Relaxed structures: K3ClBr2

The Cl and Br atoms of K3ClBr2 were arranged in different patterns on the sites that they share. All patterns used one cell of 12 atoms with 6 of these sites, and the atoms and the lattice relaxed.

K3ClBr2 (P-6m2), P-6m2 order with 38% unlike pairs, relaxed in PBEsol (VASP):
{"group": "P-6m2", "cell": {"a": 4.429, "c": 11.885}, "sites": [["Br", "2i", "2/3", "1/3", 0.3271], ["Cl", "1a", 0, 0, 0], ["K", "1d", "1/3", "2/3", 0.5], ["K", "2h", "1/3", "2/3", 0.157]]}

K3ClBr2 (P3m1), P3m1 order with 31% unlike pairs, relaxed in PBEsol (VASP):
{"group": "P3m1", "cell": {"a": 4.428, "c": 23.784}, "sites": [["Br", "1a", 0, 0, 0.5041], ["Br", "1b", "1/3", "2/3", 0.1615], ["Br", "1b", "1/3", "2/3", 0.3343], ["Br", "1b", "1/3", "2/3", 0.8345], ["Cl", "1a", 0, 0, 0.998], ["Cl", "1b", "1/3", "2/3", 0.6675], ["K", "1c", "2/3", "1/3", 0.0765], ["K", "1c", "2/3", "1/3", 0.2479], ["K", "1c", "2/3", "1/3", 0.4192], ["K", "1c", "2/3", "1/3", 0.5891], ["K", "1c", "2/3", "1/3", 0.7479], ["K", "1c", "2/3", "1/3", 0.9195]]}

K3ClBr2 (P-6m2), P-6m2 order with 19% unlike pairs, relaxed in PBEsol (VASP):
{"group": "P-6m2", "cell": {"a": 4.427, "c": 23.803}, "sites": [["Br", "2g", 0, 0, 0.4136], ["Br", "2i", "2/3", "1/3", 0.2439], ["Cl", "2g", 0, 0, 0.0807], ["K", "1c", "1/3", "2/3", 0], ["K", "1d", "1/3", "2/3", 0.5], ["K", "2h", "1/3", "2/3", 0.159], ["K", "2h", "1/3", "2/3", 0.3288]]}

K3ClBr2 (P3m1), P3m1 order with 12% unlike pairs, relaxed in PBEsol (VASP):
{"group": "P3m1", "cell": {"a": 4.428, "c": 23.784}, "sites": [["Br", "1a", 0, 0, 0.498], ["Br", "1b", "1/3", "2/3", 0.3282], ["Br", "1b", "1/3", "2/3", 0.6678], ["Br", "1b", "1/3", "2/3", 0.8406], ["Cl", "1a", 0, 0, 0.0041], ["Cl", "1b", "1/3", "2/3", 0.1611], ["K", "1c", "2/3", "1/3", 0.0827], ["K", "1c", "2/3", "1/3", 0.2415], ["K", "1c", "2/3", "1/3", 0.4131], ["K", "1c", "2/3", "1/3", 0.5829], ["K", "1c", "2/3", "1/3", 0.7542], ["K", "1c", "2/3", "1/3", 0.9256]]}
